Relaxed structures: LaRh2ZnSi

One point defect at a time was put into LaRh2ZnSi: Si vacancy; H interstitial. The perfect cell has 30 atoms. Its lattice was held, and the atoms relaxed.

LaRh2ZnSi (P4/nmm), relaxed in r2SCAN:
{"group": "P4/nmm", "origin": 2, "cell": {"a": 4.11, "c": 10.585}, "sites": [["La", "2c", 0.25, 0.25, 0.7469], ["Rh", "2a", 0.25, 0.75, 0], ["Rh", "2c", 0.25, 0.25, 0.3469], ["Si", "2c", 0.25, 0.25, 0.1173], ["Zn", "2b", 0.25, 0.75, 0.5]]}

LaRh2ZnSi (P4/nmm), relaxed in PBEsol:
{"group": "P4/nmm", "origin": 2, "cell": {"a": 4.072, "c": 10.531}, "sites": [["La", "2c", 0.25, 0.25, 0.7471], ["Rh", "2a", 0.25, 0.75, 0], ["Rh", "2c", 0.25, 0.25, 0.3468], ["Si", "2c", 0.25, 0.25, 0.1185], ["Zn", "2b", 0.25, 0.75, 0.5]]}

A neutral Si vacancy in LaRh2ZnSi (P4/nmm), 30-atom cell, relaxed in r2SCAN:
{"group": "Cmm2", "cell": {"a": 5.812, "b": 17.436, "c": 10.585}, "sites": [["La", "2a", 0, 0, 0.2397], ["La", "2b", 0, 0.5, 0.7539], ["La", "4e", 0, 0.1608, 0.7454], ["La", "4e", 0, 0.3372, 0.2474], ["Rh", "2a", 0, 0, 0.7861], ["Rh", "2b", 0, 0.5, 0.3368], ["Rh", "4c", 0.25, 0.25, 0.9946], ["Rh", "4e", 0, 0.1644, 0.3432], ["Rh", "4e", 0, 0.3315, 0.6493], ["Rh", "8f", 0.2435, 0.0827, 0.9916], ["Si", "2b", 0, 0.5, 0.1008], ["Si", "4e", 0, 0.1663, 0.1112], ["Si", "4e", 0, 0.3337, 0.8803], ["Zn", "4c", 0.25, 0.25, 0.495], ["Zn", "8f", 0.248, 0.0793, 0.5005]]}

A neutral Si vacancy in LaRh2ZnSi (P4/nmm), 30-atom cell, relaxed in PBEsol:
{"group": "Cmm2", "cell": {"a": 5.759, "b": 17.278, "c": 10.531}, "sites": [["La", "2a", 0, 0, 0.2394], ["La", "2b", 0, 0.5, 0.7542], ["La", "4e", 0, 0.162, 0.7454], ["La", "4e", 0, 0.3371, 0.2474], ["Rh", "2a", 0, 0, 0.7884], ["Rh", "2b", 0, 0.5, 0.3368], ["Rh", "4c", 0.25, 0.25, 0.9947], ["Rh", "4e", 0, 0.164, 0.3434], ["Rh", "4e", 0, 0.3316, 0.649], ["Rh", "8f", 0.2416, 0.0821, 0.99], ["Si", "2b", 0, 0.5, 0.1021], ["Si", "4e", 0, 0.1662, 0.1126], ["Si", "4e", 0, 0.3338, 0.8788], ["Zn", "4c", 0.25, 0.25, 0.4944], ["Zn", "8f", 0.2463, 0.0789, 0.5016]]}

A neutral H interstitial in LaRh2ZnSi (P4/nmm), 30-atom cell, relaxed in r2SCAN:
31
Lattice="4.1098 4.1098 0 -4.1098 8.2196 0 0 0 10.5848" pbc="T T T"
Si -0.019 1.971 1.213
Si 0.019 6.116 1.213
Si 0 10.208 1.192
La 2.046 3.942 2.617
La -2.046 4.145 2.617
La -2.055 8.153 2.655
H 2.055 6.098 3.584
Rh 0 10.208 3.627
Rh -0.118 1.981 3.653
Rh 0.118 6.106 3.653
Zn -1.985 6.124 5.214
Zn -2.124 10.183 5.214
Zn 0 4.044 5.273
Zn 0.006 8.174 5.26
Zn -0.006 12.242 5.26
Zn 2.055 6.098 5.419
Rh 2.057 3.985 6.897
Rh -2.055 8.153 6.88
Rh 2.052 8.211 6.897
La 0 10.208 7.85
La -0.001 1.979 7.886
La 0.001 6.108 7.886
Si 2.047 4.036 9.317
Si -2.055 8.153 9.307
Si 2.062 8.161 9.317
Rh 2.055 6.098 10.54
Rh 0.002 8.157 10.545
Rh -0.002 12.26 10.545
Rh 0 4.044 10.568
Rh -2.047 6.106 10.552
Rh -2.063 10.201 10.552

A neutral H interstitial in LaRh2ZnSi (P4/nmm), 30-atom cell, relaxed in PBEsol:
31
Lattice="4.0725 4.0725 0 -4.0725 8.145 0 0 0 10.5313" pbc="T T T"
Si -0.023 1.952 1.224
Si 0.023 6.062 1.224
Si 0 10.116 1.198
La 2.026 3.902 2.597
La -2.026 4.112 2.597
La -2.036 8.079 2.637
H 2.036 6.043 3.541
Rh -0.124 1.961 3.636
Rh 0.124 6.053 3.636
Rh 0 10.116 3.607
Zn 0 4.007 5.244
Zn -1.971 6.071 5.186
Zn 0.009 8.102 5.235
Zn -2.101 10.088 5.186
Zn -0.009 12.129 5.235
Zn 2.036 6.043 5.396
Rh -2.036 8.079 6.846
Rh 2.036 3.943 6.864
Rh 2.036 8.143 6.864
La -0.003 1.96 7.849
La 0.003 6.054 7.849
La 0 10.116 7.818
Si -2.036 8.079 9.246
Si 2.027 3.999 9.26
Si 2.045 8.088 9.26
Rh 0 4.007 10.518
Rh 2.036 6.043 10.486
Rh -2.025 6.052 10.501
Rh 0.002 8.083 10.492
Rh -2.047 10.107 10.501
Rh -0.002 12.148 10.492
